Relaxed surfaces of La2NiRhO6 (P21/c)

Miller indices refer to the conventional cell with roughly a = 5.6 Å, b = 5.7 Å, c = 9.7 Å, beta = 125.1°. A slab's termination, or an adsorbate's site, needn't be the most stable one. Unless it was free, the lattice is the bulk crystal's, which may come from another functional.

A (010) slab (16 La, 8 Ni, 48 O and 8 Rh atoms), relaxed in r2SCAN with the first 32 atoms held:
80
Lattice="9.5413 0 0 3.1507 9.0997 0 0 0 26.4525" pbc="T T F"
La 4.734 3.478 11.572
La 11.08 8.028 11.572
O 9.776 3.032 11.713
O 6.58 7.582 11.713
Rh 7.929 2.285 11.832
Ni 1.578 4.547 11.833
Rh 4.734 6.834 11.832
Ni 7.924 9.097 11.833
O 6.107 1.505 11.874
O 2.912 6.055 11.874
La 1.61 1.095 12.08
La 7.956 5.645 12.08
O 8.57 0.74 13.009
O 2.775 3.376 13.015
O 5.375 5.289 13.009
O 9.121 7.926 13.015
O 7.561 3.403 13.438
O 4.366 7.953 13.438
O 3.84 0.718 13.47
O 10.186 5.268 13.47
La 6.382 1.072 14.381
La 3.187 5.622 14.381
O 1.341 1.517 14.522
O 7.687 6.067 14.522
Ni 9.539 0.003 14.642
Rh 3.188 2.265 14.641
Ni 6.344 4.553 14.642
Rh 9.534 6.815 14.641
O 5.009 3.045 14.683
O 11.355 7.595 14.683
La 9.507 3.455 14.889
La 6.312 8.005 14.889
O 4.083 0.772 8.039
O 10.429 5.322 8.039
O 7.528 3.109 8.104
O 4.332 7.659 8.104
La 6.346 1.26 8.842
La 3.151 5.81 8.842
O 1.365 1.45 8.967
Rh 3.189 2.148 9.04
O 7.711 6 8.967
Rh 9.535 6.697 9.04
O 4.95 3.144 9.116
Ni 6.521 4.45 9.081
O 11.296 7.693 9.116
Ni 3.325 9 9.081
La 9.498 3.43 9.229
La 6.302 7.98 9.229
O 2.494 3.775 10.131
O 8.84 8.325 10.131
O 8.366 1.148 10.19
O 5.171 5.698 10.19
O 3.58 1.213 10.718
O 9.926 5.763 10.718
O 7.223 3.834 10.776
O 4.028 8.384 10.776
O 2.493 3.825 15.709
O 8.839 8.375 15.709
O 8.344 1.187 15.769
O 5.149 5.737 15.769
O 3.587 1.125 16.275
O 7.259 3.771 16.328
O 9.933 5.675 16.275
O 4.063 8.32 16.328
La 4.703 3.443 17.248
La 11.049 7.993 17.248
O 9.714 3.13 17.323
O 6.519 7.68 17.323
Rh 7.933 2.154 17.427
Ni 1.745 4.463 17.376
Rh 4.737 6.704 17.427
Ni 8.092 9.012 17.376
La 1.561 1.259 17.638
O 6.126 1.442 17.589
La 7.907 5.809 17.638
O 2.931 5.992 17.588
O 8.838 0.779 18.437
O 2.748 3.089 18.365
O 5.643 5.329 18.436
O 9.094 7.639 18.365

A (10-1) slab (16 La, 8 Ni, 48 O and 8 Rh atoms), relaxed in r2SCAN:
80
Lattice="5.6178 0 0 0 15.6171 0 0 0 26.258" pbc="T T F"
O 4.591 7.724 7.988
O 4.591 15.532 7.988
O 4.716 4.066 8.083
O 4.716 11.875 8.083
O 2.836 2.009 8.647
O 2.836 9.817 8.647
La 0.124 5.877 8.933
La 0.124 13.685 8.933
Rh 2.929 0.098 8.962
La 5.402 2.033 8.957
Rh 2.929 7.907 8.962
La 5.402 9.842 8.957
Ni 3.028 3.932 9.07
Ni 3.028 11.74 9.07
O 2.669 5.902 9.25
O 2.669 13.71 9.25
O 1.18 0.321 10.07
O 1.18 8.13 10.07
O 1.21 3.626 10.152
O 1.21 11.434 10.152
O 3.916 0.345 10.645
O 3.916 8.153 10.645
O 3.935 3.659 10.756
O 3.935 11.468 10.756
O 5.436 5.893 11.276
O 5.436 13.701 11.276
Ni 5.595 0.038 11.716
La 2.474 1.977 11.685
La 2.959 5.906 11.738
Ni 5.595 7.847 11.716
La 2.474 9.785 11.685
La 2.959 13.715 11.738
Rh 5.591 3.963 11.77
Rh 5.591 11.771 11.77
O 0.028 2.008 12.177
O 0.028 9.817 12.177
O 1.564 4.32 12.906
O 1.596 7.506 12.866
O 1.564 12.128 12.906
O 1.596 15.315 12.866
O 4.405 4.342 13.392
O 4.373 7.528 13.352
O 4.405 12.151 13.392
O 4.373 15.337 13.352
O 2.837 2.032 14.081
O 2.837 9.84 14.081
Rh 2.782 0.077 14.488
Ni 2.787 4.002 14.542
La 0.15 5.942 14.52
Rh 2.782 7.886 14.488
Ni 2.787 11.81 14.542
La 0.15 13.751 14.52
La 5.282 2.063 14.573
La 5.282 9.872 14.573
O 2.627 5.956 14.982
O 2.627 13.764 14.982
O 1.126 0.381 15.502
O 1.126 8.189 15.502
O 1.107 3.695 15.613
O 1.107 11.503 15.613
O 4.018 0.414 16.106
O 4.018 8.223 16.106
O 3.989 3.719 16.188
O 3.989 11.527 16.188
O 5.478 5.946 17.008
O 5.478 13.755 17.008
Ni 0.219 0.108 17.188
Ni 0.219 7.916 17.188
La 2.593 2.006 17.301
Rh 0.12 3.942 17.296
La 2.933 5.972 17.325
La 2.593 9.815 17.301
Rh 0.12 11.75 17.296
La 2.933 13.78 17.325
O 0.027 2.031 17.611
O 0.027 9.84 17.611
O 1.907 7.782 18.175
O 1.907 15.591 18.175
O 1.782 4.125 18.27
O 1.782 11.933 18.27

A (010) slab (16 La, 8 Ni, 48 O and 8 Rh atoms, net moment 0.7 μB), relaxed in r2SCAN with the first 32 atoms held:
80
Lattice="9.5413 0 0 3.1507 9.0997 0 0 0 26.8756" pbc="T T F"
La 4.734 3.478 11.572
La 11.08 8.028 11.572
O 9.776 3.032 11.713
O 6.58 7.582 11.713
Rh 7.929 2.285 11.832
Ni 1.578 4.547 11.833
Rh 4.734 6.834 11.832
Ni 7.924 9.097 11.833
O 6.107 1.505 11.874
O 2.912 6.055 11.874
La 1.61 1.095 12.08
La 7.956 5.645 12.08
O 8.57 0.74 13.009
O 2.775 3.376 13.015
O 5.375 5.289 13.009
O 9.121 7.926 13.015
O 7.561 3.403 13.438
O 4.366 7.953 13.438
O 3.84 0.718 13.47
O 10.186 5.268 13.47
La 6.382 1.072 14.381
La 3.187 5.622 14.381
O 1.341 1.517 14.522
O 7.687 6.067 14.522
Ni 9.539 0.003 14.642
Rh 3.188 2.265 14.641
Ni 6.344 4.553 14.642
Rh 9.534 6.815 14.641
O 5.009 3.045 14.683
O 11.355 7.595 14.683
La 9.507 3.455 14.889
La 6.312 8.005 14.889
O 4.003 0.729 8
O 10.506 5.217 8.015
O 7.424 3.1 8.064
O 1.249 1.445 8.755
La 6.212 1.346 8.884
Rh 3.064 2.102 8.986
O 7.763 5.975 8.967
Rh 9.638 6.725 9.004
O 4.785 3.216 9.102
Ni 6.468 4.478 9.061
La 3.014 5.566 9.057
O 11.515 7.673 9.068
Ni 9.561 0.107 9.235
La 9.378 3.524 9.195
La 6.513 7.941 9.367
O 5.185 5.773 10.056
O 8.839 8.34 10.099
O 8.286 1.161 10.176
O 2.396 3.685 10.178
O 4.247 8.373 10.567
O 3.602 1.201 10.666
O 9.969 5.799 10.701
O 7.185 3.829 10.756
O 2.477 3.811 15.687
O 8.839 8.376 15.694
O 8.334 1.167 15.763
O 5.177 5.753 15.79
O 4.107 8.373 16.24
O 3.552 1.138 16.269
O 7.26 3.789 16.328
O 9.903 5.665 16.268
La 4.642 3.531 17.248
O 9.718 3.073 17.302
O 2.929 5.946 17.331
O 6.57 7.693 17.292
La 11.116 7.93 17.292
Rh 7.892 2.173 17.377
Ni 1.704 4.397 17.364
Ni 8.102 9.044 17.354
O 6.071 1.506 17.522
Rh 4.732 6.828 17.489
La 7.893 5.833 17.671
La 1.554 1.145 17.78
O 9.115 7.672 18.341
O 8.7 0.865 18.445
O 2.694 3.079 18.374
O 5.62 5.348 18.414
O 4.273 7.917 18.84

A (010) slab (16 La, 8 Ni, 48 O and 8 Rh atoms, net moment 2.1 μB), relaxed in r2SCAN with the first 32 atoms held:
80
Lattice="9.5413 0 0 3.1507 9.0997 0 0 0 26.8756" pbc="T T F"
La 4.734 3.478 11.572
La 11.08 8.028 11.572
O 9.776 3.032 11.713
O 6.58 7.582 11.713
Rh 7.929 2.285 11.832
Ni 1.578 4.547 11.833
Rh 4.734 6.834 11.832
Ni 7.924 9.097 11.833
O 6.107 1.505 11.874
O 2.912 6.055 11.874
La 1.61 1.095 12.08
La 7.956 5.645 12.08
O 8.57 0.74 13.009
O 2.775 3.376 13.015
O 5.375 5.289 13.009
O 9.121 7.926 13.015
O 7.561 3.403 13.438
O 4.366 7.953 13.438
O 3.84 0.718 13.47
O 10.186 5.268 13.47
La 6.382 1.072 14.381
La 3.187 5.622 14.381
O 1.341 1.517 14.522
O 7.687 6.067 14.522
Ni 9.539 0.003 14.642
Rh 3.188 2.265 14.641
Ni 6.344 4.553 14.642
Rh 9.534 6.815 14.641
O 5.009 3.045 14.683
O 11.355 7.595 14.683
La 9.507 3.455 14.889
La 6.312 8.005 14.889
O 4.013 0.719 8.001
O 10.494 5.227 8.023
O 7.432 3.116 8.074
O 1.253 1.428 8.755
La 6.211 1.339 8.884
Rh 3.076 2.101 8.987
O 7.757 5.982 8.959
Rh 9.619 6.711 8.994
O 4.801 3.214 9.105
Ni 6.474 4.48 9.062
La 3.02 5.578 9.087
O 11.482 7.671 9.066
Ni 9.559 0.099 9.23
La 9.392 3.492 9.21
La 6.496 7.954 9.374
O 5.188 5.764 10.036
O 8.831 8.326 10.091
O 8.28 1.15 10.169
O 2.401 3.686 10.182
O 4.231 8.359 10.567
O 3.595 1.196 10.666
O 9.969 5.793 10.692
O 7.191 3.831 10.755
O 2.496 3.815 15.683
O 8.804 8.341 15.678
O 8.335 1.184 15.759
O 5.174 5.736 15.808
O 3.575 1.146 16.31
O 7.283 3.801 16.33
O 4.1 8.354 16.252
O 9.938 5.608 16.359
La 4.677 3.528 17.2
O 9.808 3.053 17.279
Ni 1.662 4.41 17.327
O 2.896 5.902 17.311
O 6.536 7.689 17.312
La 11.131 7.926 17.288
Ni 8.119 9.038 17.346
Rh 7.911 2.181 17.398
O 6.112 1.494 17.515
Rh 4.728 6.788 17.503
La 7.894 5.831 17.663
La 1.555 1.095 17.753
O 2.635 3.233 18.32
O 9.115 7.681 18.33
O 8.766 0.837 18.419
O 5.623 5.314 18.421
O 4.246 7.867 18.853

A (011) slab (24 La, 12 Ni, 72 O and 12 Rh atoms, net moment 2.2 μB), relaxed in r2SCAN with the first 44 atoms held:
120
Lattice="11.1195 0 0 5.4836 9.6191 0 0 0 29.3205" pbc="T T F"
Ni 2.814 1.759 12.38
Ni 8.374 1.759 12.38
Ni 5.564 6.568 12.38
Ni 11.123 6.568 12.38
O 7.21 7.508 13.16
O 12.77 7.508 13.16
La 0.125 0.008 13.319
La 5.685 0.008 13.319
O 6.031 4.9 13.433
O 11.59 4.9 13.433
O 6.728 2.2 13.519
O 12.287 2.2 13.519
O 3.941 2.999 13.505
O 9.501 2.999 13.505
O 3.281 0.192 13.557
O 8.841 0.192 13.557
La 8.407 5.124 13.724
La 13.966 5.124 13.724
O 4.437 7.241 13.913
O 9.997 7.241 13.913
Rh 5.581 3.394 14.664
Rh 11.141 3.394 14.664
Rh 8.356 8.214 14.656
Rh 13.916 8.214 14.656
O 6.723 9.196 15.399
O 12.283 9.196 15.399
La 2.769 1.676 15.579
La 8.328 1.676 15.579
O 7.907 6.568 15.693
O 13.467 6.568 15.693
O 5.173 1.844 15.829
O 10.732 1.844 15.829
O 7.214 3.786 15.831
O 12.774 3.786 15.831
O 4.455 4.609 15.767
O 10.015 4.609 15.767
La 5.531 6.773 15.998
La 11.091 6.773 15.998
O 9.482 8.874 16.159
O 15.042 8.874 16.159
Ni 5.64 0.23 16.94
Ni 11.199 0.23 16.94
Ni 8.374 5.04 16.94
Ni 13.934 5.04 16.94
Ni 8.36 8.248 8.294
Ni 5.948 3.296 8.399
O 7.1 4.696 8.505
O 6.321 1.585 8.672
O 12.789 4.198 8.721
La 11.42 6.152 8.733
O 6.628 8.532 8.771
O 9.469 9.595 8.808
O 9.085 6.716 9.01
O 12.079 8.418 9.041
O 11.465 1.725 9.092
O 14.219 6.529 9.071
La 5.407 6.552 9.11
O 15.021 9.275 9.13
La 8.722 1.834 9.212
La 2.684 1.96 9.251
O 4.424 3.937 9.276
O 9.917 4.111 9.277
Rh 5.632 0.146 9.957
Rh 8.379 5.037 9.983
Rh 11.164 0.116 10.059
Rh 2.8 4.912 10.103
O 12.267 5.864 10.85
O 6.8 5.988 10.876
O 7.925 3.29 10.985
La 13.756 8.06 10.955
O 4.465 1.407 11.096
O 1.715 0.494 11.176
O 7.196 0.58 11.156
O 2.328 3.295 11.216
La 8.4 8.024 11.209
O 5.111 8.123 11.237
O 10.033 1.308 11.269
O 10.697 8.299 11.349
La 11.062 3.506 11.414
La 5.559 3.465 11.509
O 3.986 5.576 11.582
O 9.479 5.591 11.593
O 1.719 1.213 17.721
O 7.203 1.198 17.767
La 5.638 3.311 17.805
La 11.271 3.276 17.902
O 12.29 5.482 18.045
O 6.012 8.112 17.967
O 8.877 3.491 18.059
O 3.998 6.238 18.14
O 9.473 6.311 18.092
O 11.58 8.286 18.079
La 8.301 8.415 18.119
O 6.744 5.373 18.218
O 3.275 3.513 18.322
O 4.403 0.827 18.429
La 14.042 8.365 18.374
O 10.062 0.946 18.467
Rh 8.415 1.908 19.213
Rh 11.127 6.664 19.228
Rh 2.82 1.767 19.336
Rh 5.559 6.642 19.351
O 12.399 2.695 20.035
O 6.789 2.887 20.026
La 8.497 4.842 20.054
La 13.586 4.973 20.106
La 5.801 0.224 20.192
O 8.103 0.278 20.249
O 10.832 5.053 20.201
O 12.737 7.139 20.187
O 2.112 0.098 20.322
O 4.574 7.995 20.266
O 9.99 7.903 20.458
La 10.883 0.617 20.587
O 9.511 2.596 20.622
O 4.858 5.198 20.621
O 7.169 6.795 20.551
O 4.104 2.094 20.81
Ni 5.249 3.493 20.905
Ni 8.267 8.156 21.027

A (111) slab (32 La, 16 Ni, 96 O and 16 Rh atoms, net moment 2.1 μB), relaxed in r2SCAN with the first 64 atoms held:
160
Lattice="11.0723 0 0 0.1937 15.8065 0 0 0 26.4107" pbc="T T F"
O 2.701 5.903 11.332
O 2.798 13.806 11.332
La 0.12 6.035 11.645
La 0.217 13.938 11.645
La 0.028 2.18 11.738
La 0.125 10.083 11.738
O 8.68 1.918 11.798
Ni 2.708 3.926 11.823
Ni 8.248 3.921 11.819
O 7.809 5.937 11.807
Rh 2.745 7.887 11.824
Rh 8.307 7.864 11.817
O 8.776 9.821 11.798
Ni 2.805 11.83 11.823
Ni 8.344 11.824 11.819
O 7.906 13.84 11.807
Rh 2.842 15.791 11.824
Rh 8.404 15.767 11.817
La 5.396 5.691 11.916
La 5.493 13.595 11.916
La 5.308 1.808 11.971
La 5.405 9.711 11.971
O 2.681 1.97 12.318
O 2.778 9.874 12.318
O 6.612 3.57 12.948
O 4.397 7.636 12.916
O 6.709 11.473 12.948
O 4.494 15.539 12.916
O 1.076 4.264 13.017
O 9.856 7.528 13.007
O 1.173 12.168 13.017
O 9.953 15.431 13.007
O 3.926 4.325 13.394
O 1.614 7.552 13.428
O 4.023 12.229 13.394
O 1.711 15.456 13.428
O 7.06 0.287 13.477
O 9.377 4.207 13.462
O 7.157 8.19 13.477
O 9.474 12.11 13.462
O 10.923 1.944 14.119
O 11.02 9.847 14.119
La 8.342 2.077 14.432
La 8.439 9.98 14.432
La 8.347 6.125 14.525
La 8.443 14.028 14.525
O 4.959 1.978 14.593
Rh 5.457 3.906 14.604
Rh 10.967 3.929 14.611
O 5.926 5.862 14.584
Ni 5.494 7.866 14.606
Ni 11.027 7.871 14.61
O 5.056 9.882 14.593
Rh 5.554 11.809 14.604
Rh 11.064 11.832 14.611
O 6.023 13.766 14.584
Ni 5.591 15.769 14.606
Ni 11.123 15.775 14.61
La 2.546 1.733 14.703
La 2.643 9.636 14.703
La 2.555 5.753 14.758
La 2.651 13.656 14.758
O 11 5.915 15.105
O 11.097 13.818 15.105
O 3.681 4.048 8.028
O 9.225 4.025 8.044
O 9.329 11.94 8.038
O 3.785 11.951 8.033
O 1.782 0.096 8.062
O 1.882 8.002 8.066
O 7.329 7.757 8.15
O 7.418 15.675 8.154
O 5.36 1.95 8.624
O 5.535 9.863 8.673
La 2.736 1.977 8.924
La 2.822 9.864 8.944
Rh 10.834 3.919 9.035
O 0.298 5.851 9.046
La 2.791 6.025 8.964
Rh 5.41 11.755 9.047
Rh 10.93 11.819 9.034
La 2.878 13.95 8.966
Ni 5.591 0.027 9.144
La 8.199 1.778 9.104
O 10.597 1.927 9.142
Rh 5.327 3.832 9.057
Ni 0.198 7.881 9.075
Ni 5.691 7.918 9.142
La 8.278 9.683 9.104
O 10.689 9.831 9.14
O 0.403 13.755 9.053
Ni 0.295 15.786 9.076
La 8.105 5.836 9.161
La 8.2 13.74 9.164
O 5.411 5.878 9.407
O 5.526 13.792 9.414
O 7.074 3.701 10.102
O 7.179 11.62 10.091
O 3.851 0.29 10.207
O 1.488 3.601 10.179
O 9.487 7.524 10.155
O 3.949 8.196 10.213
O 1.583 11.497 10.181
O 9.584 15.433 10.152
O 1.056 0.273 10.736
O 6.649 0.396 10.719
O 9.907 4.216 10.741
O 1.152 8.181 10.735
O 6.744 8.285 10.725
O 10.004 12.121 10.74
O 4.369 3.673 10.756
O 4.476 11.574 10.753
O 7.08 3.622 15.649
O 7.178 11.525 15.649
O 9.273 0.233 15.67
O 1.557 3.672 15.653
O 3.841 7.571 15.671
O 9.37 8.136 15.671
O 1.654 11.575 15.653
O 3.938 15.475 15.67
O 1.095 0.331 16.237
O 1.191 8.234 16.237
O 6.578 0.209 16.308
O 9.85 3.637 16.277
O 4.269 4.231 16.304
O 6.675 8.112 16.308
O 9.947 11.541 16.279
O 4.366 12.134 16.305
O 8.32 5.922 17.025
O 8.417 13.825 17.024
La 5.671 5.941 17.238
La 5.768 13.844 17.238
O 3.044 1.953 17.297
La 5.447 2.113 17.345
Ni 2.499 3.917 17.341
Ni 8.069 3.864 17.268
O 2.326 5.952 17.331
O 3.141 9.857 17.297
La 5.544 10.016 17.344
Ni 2.596 11.82 17.341
Ni 8.166 11.767 17.268
O 2.423 13.856 17.331
Rh 8.325 0.066 17.372
Rh 2.934 7.86 17.388
Rh 8.421 7.969 17.372
Rh 3.031 15.763 17.387
La 10.946 1.914 17.507
La 10.961 5.753 17.464
La 11.043 9.817 17.507
La 11.058 13.655 17.464
O 8.268 1.952 17.778
O 8.364 9.856 17.779
O 6.423 4.012 18.264
O 6.52 11.916 18.264
O 0.849 3.79 18.357
O 10.049 7.747 18.398
O 4.548 7.756 18.37
O 0.946 11.693 18.357
O 10.145 15.65 18.398
O 4.645 15.66 18.369

A (111) slab (32 La, 16 Ni, 96 O and 16 Rh atoms, net moment 4 μB), relaxed in r2SCAN with the first 64 atoms held:
160
Lattice="11.0723 0 0 0.1937 15.8065 0 0 0 26.4107" pbc="T T F"
O 2.701 5.903 11.332
O 2.798 13.806 11.332
La 0.12 6.035 11.645
La 0.217 13.938 11.645
La 0.028 2.18 11.738
La 0.125 10.083 11.738
O 8.68 1.918 11.798
Ni 2.708 3.926 11.823
Ni 8.248 3.921 11.819
O 7.809 5.937 11.807
Rh 2.745 7.887 11.824
Rh 8.307 7.864 11.817
O 8.776 9.821 11.798
Ni 2.805 11.83 11.823
Ni 8.344 11.824 11.819
O 7.906 13.84 11.807
Rh 2.842 15.791 11.824
Rh 8.404 15.767 11.817
La 5.396 5.691 11.916
La 5.493 13.595 11.916
La 5.308 1.808 11.971
La 5.405 9.711 11.971
O 2.681 1.97 12.318
O 2.778 9.874 12.318
O 6.612 3.57 12.948
O 4.397 7.636 12.916
O 6.709 11.473 12.948
O 4.494 15.539 12.916
O 1.076 4.264 13.017
O 9.856 7.528 13.007
O 1.173 12.168 13.017
O 9.953 15.431 13.007
O 3.926 4.325 13.394
O 1.614 7.552 13.428
O 4.023 12.229 13.394
O 1.711 15.456 13.428
O 7.06 0.287 13.477
O 9.377 4.207 13.462
O 7.157 8.19 13.477
O 9.474 12.11 13.462
O 10.923 1.944 14.119
O 11.02 9.847 14.119
La 8.342 2.077 14.432
La 8.439 9.98 14.432
La 8.347 6.125 14.525
La 8.443 14.028 14.525
O 4.959 1.978 14.593
Rh 5.457 3.906 14.604
Rh 10.967 3.929 14.611
O 5.926 5.862 14.584
Ni 5.494 7.866 14.606
Ni 11.027 7.871 14.61
O 5.056 9.882 14.593
Rh 5.554 11.809 14.604
Rh 11.064 11.832 14.611
O 6.023 13.766 14.584
Ni 5.591 15.769 14.606
Ni 11.123 15.775 14.61
La 2.546 1.733 14.703
La 2.643 9.636 14.703
La 2.555 5.753 14.758
La 2.651 13.656 14.758
O 11 5.915 15.105
O 11.097 13.818 15.105
O 3.666 4.025 8.045
O 9.198 4.027 8.046
O 9.304 11.942 8.045
O 3.776 11.974 8.032
O 1.711 0.101 8.05
O 7.312 7.768 8.15
O 1.867 8.006 8.063
O 7.296 15.67 8.17
O 5.442 1.937 8.602
O 5.519 9.885 8.677
La 2.655 1.971 8.922
La 2.814 9.868 8.946
Rh 10.815 3.931 9.027
O 0.283 5.857 9.028
La 2.779 6.045 8.966
Rh 5.401 11.775 9.039
Rh 10.916 11.821 9.029
O 0.378 13.752 9.042
La 2.85 13.968 8.967
La 8.178 1.79 9.126
O 10.589 1.942 9.131
Rh 5.303 3.812 9.063
Ni 0.184 7.888 9.073
Ni 5.68 7.925 9.138
La 8.269 9.688 9.115
O 10.681 9.833 9.129
Ni 0.252 15.786 9.076
Ni 5.543 0.039 9.161
La 8.095 5.846 9.168
La 8.18 13.733 9.187
O 5.404 5.846 9.374
O 5.517 13.839 9.427
O 3.825 0.284 10.091
O 7.057 3.703 10.108
O 9.474 7.537 10.144
O 7.163 11.636 10.093
O 9.545 15.46 10.106
O 1.468 3.613 10.182
O 3.938 8.175 10.176
O 1.573 11.501 10.175
O 6.618 0.384 10.718
O 9.889 4.226 10.732
O 1.128 8.17 10.739
O 6.726 8.269 10.727
O 4.472 11.574 10.746
O 9.988 12.125 10.732
O 0.982 0.245 10.764
O 4.355 3.664 10.759
O 9.276 0.233 15.673
O 7.081 3.609 15.656
O 1.561 3.67 15.657
O 3.845 7.571 15.672
O 9.371 8.135 15.67
O 7.178 11.513 15.657
O 1.655 11.571 15.658
O 3.942 15.476 15.675
O 1.098 0.326 16.238
O 1.195 8.232 16.237
O 6.586 0.209 16.308
O 9.845 3.631 16.289
O 4.274 4.228 16.307
O 6.68 8.11 16.308
O 9.943 11.537 16.286
O 4.371 12.13 16.307
O 8.323 5.92 17.026
O 8.419 13.827 17.03
La 5.678 5.939 17.234
La 5.773 13.843 17.234
O 3.044 1.95 17.3
La 5.453 2.113 17.337
Ni 2.505 3.916 17.342
Ni 8.077 3.86 17.271
O 2.33 5.952 17.333
O 3.142 9.854 17.299
La 5.551 10.02 17.337
Ni 2.601 11.819 17.342
Ni 8.173 11.766 17.272
O 2.428 13.855 17.336
Rh 8.33 0.069 17.373
Rh 2.938 7.859 17.386
Rh 8.426 7.97 17.372
Rh 3.035 15.761 17.388
La 10.957 1.916 17.507
La 10.963 5.747 17.464
La 11.05 9.821 17.507
La 11.061 13.654 17.463
O 8.261 1.948 17.795
O 8.363 9.851 17.789
O 6.437 4.013 18.264
O 6.53 11.917 18.265
O 0.858 3.791 18.362
O 10.056 7.746 18.395
O 4.551 7.752 18.367
O 0.953 11.694 18.361
O 4.65 15.658 18.367
O 10.154 15.651 18.396

A (11-3) slab (32 La, 16 Ni, 96 O and 16 Rh atoms), relaxed in r2SCAN with the first 64 atoms held:
160
Lattice="11.1486 0 0 -0.0404 15.8076 0 0 0 26.3611" pbc="T T F"
O 0.018 2.009 11.36
O -0.002 9.912 11.36
La 8.529 1.847 11.668
La 8.426 5.702 11.711
La 8.509 9.751 11.668
La 8.405 13.606 11.711
Ni 5.567 0.005 11.82
Ni 11.145 0.01 11.816
O 5.067 1.96 11.816
Rh 5.555 3.948 11.831
Rh 11.137 3.971 11.805
Ni 5.547 7.909 11.82
Ni 11.125 7.914 11.816
O 5.046 9.864 11.816
Rh 5.535 11.852 11.831
Rh 11.117 11.875 11.805
La 2.68 2.193 11.92
O 6.042 5.934 11.857
La 2.66 10.097 11.92
O 6.022 13.838 11.857
La 2.614 6.077 11.96
La 2.594 13.981 11.96
O -0.012 5.904 12.279
O -0.032 13.808 12.279
O 1.672 0.258 12.93
O 9.464 3.655 12.939
O 3.937 4.292 12.938
O 1.652 8.162 12.93
O 9.444 11.558 12.939
O 3.917 12.196 12.938
O 7.155 0.367 13.006
O 7.134 8.271 13.006
O 9.995 0.379 13.433
O 1.181 3.573 13.355
O 6.685 3.692 13.438
O 4.334 7.588 13.441
O 9.975 8.283 13.433
O 1.161 11.477 13.355
O 6.665 11.596 13.438
O 4.313 15.492 13.441
O 8.336 5.994 14.128
O 8.316 13.898 14.128
La 5.698 5.833 14.435
La 5.678 13.736 14.435
La 5.615 1.784 14.479
La 5.595 9.688 14.479
Rh 2.745 0.03 14.598
Rh 8.326 0.053 14.573
O 3.231 2.016 14.624
Ni 2.736 3.991 14.588
Ni 8.314 3.996 14.584
O 2.236 5.946 14.584
Rh 2.724 7.934 14.598
Rh 8.306 7.957 14.573
O 3.211 9.92 14.624
Ni 2.716 11.895 14.588
Ni 8.294 11.9 14.584
O 2.216 13.85 14.584
La 10.952 2.159 14.728
La 10.998 6.179 14.688
La 10.932 10.063 14.728
La 10.978 14.083 14.688
O 8.326 1.986 15.047
O 8.306 9.89 15.047
O 10.206 7.731 8.023
O 10.186 15.635 8.023
O 4.624 0.076 8.065
O 1.018 3.777 8.109
O 4.604 7.98 8.065
O 0.997 11.681 8.109
O 6.495 3.887 8.158
O 6.474 11.791 8.158
O 2.729 5.92 8.624
O 2.709 13.824 8.624
La 0.193 5.799 8.94
La 0.172 13.703 8.94
La 0.151 1.863 8.983
Rh 2.979 7.806 9.039
Rh 8.576 7.884 9.039
La 0.131 9.767 8.983
Rh 2.959 15.71 9.039
Rh 8.556 15.788 9.039
Ni 8.181 3.926 9.087
Ni 2.665 3.982 9.124
La 5.638 5.978 9.102
O 8.051 5.961 9.121
Ni 8.161 11.829 9.087
Ni 2.645 11.886 9.124
La 5.617 13.882 9.102
O 8.031 13.865 9.121
O 8.852 1.972 9.157
La 5.499 2.098 9.183
O 8.832 9.876 9.157
La 5.479 10.001 9.183
O 2.886 1.92 9.422
O 2.865 9.823 9.422
O 6.831 0.299 10.109
O 4.436 4.171 10.138
O 1.199 7.635 10.138
O 6.811 8.203 10.109
O 4.416 12.074 10.138
O 1.179 15.539 10.138
O 9.95 4.272 10.197
O 9.929 12.176 10.197
O 3.993 7.484 10.669
O 9.493 7.628 10.746
O 3.973 15.387 10.669
O 9.472 15.532 10.746
O 7.191 3.613 10.754
O 1.681 4.273 10.767
O 7.171 11.516 10.754
O 1.661 12.177 10.767
O 1.104 0.35 15.616
O 6.613 7.682 15.604
O 1.084 8.254 15.616
O 6.592 15.585 15.604
O 9.98 4.247 15.661
O 4.353 4.338 15.683
O 4.333 12.242 15.683
O 9.96 12.151 15.661
O 9.512 7.607 16.166
O 3.904 7.683 16.205
O 9.492 15.511 16.166
O 3.883 15.587 16.205
O 1.51 3.714 16.303
O 7.128 4.27 16.264
O 1.49 11.617 16.303
O 7.107 12.174 16.264
O 5.428 2.066 16.993
O 5.408 9.97 16.993
La 2.891 1.916 17.212
La 2.871 9.819 17.212
Ni 5.702 0.013 17.291
Ni 0.192 0.076 17.31
O 10.632 2.003 17.258
Rh 5.359 4.099 17.344
O 0.199 5.942 17.347
La 2.675 5.906 17.284
Ni 5.682 7.917 17.291
Ni 0.171 7.98 17.31
O 10.612 9.907 17.258
Rh 5.339 12.002 17.344
O 0.178 13.846 17.347
La 2.655 13.81 17.284
La 8.201 2.116 17.423
Rh 10.907 3.997 17.366
La 8.18 10.02 17.423
Rh 10.887 11.901 17.366
La 8.181 6.091 17.454
La 8.161 13.994 17.454
O 5.594 5.975 17.763
O 5.574 13.879 17.763
O 1.888 0.107 18.208
O 1.867 8.011 18.208
O 7.374 0.192 18.292
O 3.718 3.94 18.316
O 7.354 8.095 18.292
O 3.697 11.844 18.316
O 9.272 4.137 18.379
O 9.252 12.04 18.379
